Relaxed structures: P-3m1 ZrSe2(0001) on P-3m1 SnSe2(0001)

1 cell of ZrSe2(0001) on 1 of SnSe2(0001), with [1-210] along [11-20]; the film is strained by +1.0% and +1.0% in the plane and −0.1% along its normal. The learned potential PET-MAD placed the film on the substrate, for up to three pairs of terminations. DFT then relaxed up to 6 Å on each side of the interface, with the rest of the substrate held and the rest of the film rigid, and the same atoms of each slab alone.

The interface (16 Se, 4 Sn and 4 Zr atoms), relaxed in r2SCAN+rVV10:
24
Lattice="3.8345 0 0 -1.9172 3.3208 0 0 0 60.48" pbc="T T F"
Se 1.925 1.112 7.123
Sn 0.008 0.003 8.691
Se 0.005 2.217 10.265
Se 1.917 1.107 13.298
Sn 0 0 14.873
Se 0 2.214 16.449
Se 1.917 1.107 19.518
Sn 0 0 21.094
Se 0 2.214 22.669
Se 1.912 1.107 25.689
Sn 1.913 3.319 27.259
Se -0.008 2.215 28.827
Se 1.9 1.114 31.878
Zr 3.813 0 33.427
Se -0.018 2.224 34.964
Se 1.9 1.121 37.973
Zr 3.817 0.015 39.525
Se -0.017 2.228 41.076
Se 1.9 1.121 44.158
Zr 3.817 0.015 45.709
Se -0.017 2.228 47.261
Se 1.899 1.119 50.275
Zr 3.823 0.004 51.814
Se -0.015 2.227 53.357

The strained slab of P-3m1 ZrSe2(0001) alone (8 Se and 4 Zr atoms), relaxed in r2SCAN+rVV10:
12
Lattice="3.8345 0 0 -1.9172 3.3208 0 0 0 34.56" pbc="T T F"
Se 1.898 1.121 6.538
Zr 3.813 0.006 8.084
Se -0.02 2.231 9.622
Se 1.9 1.121 12.638
Zr 3.817 0.015 14.19
Se -0.017 2.228 15.742
Se 1.9 1.121 18.823
Zr 3.817 0.015 20.375
Se -0.017 2.228 21.927
Se 1.899 1.119 24.94
Zr 3.823 0.004 26.479
Se -0.015 2.227 28.022
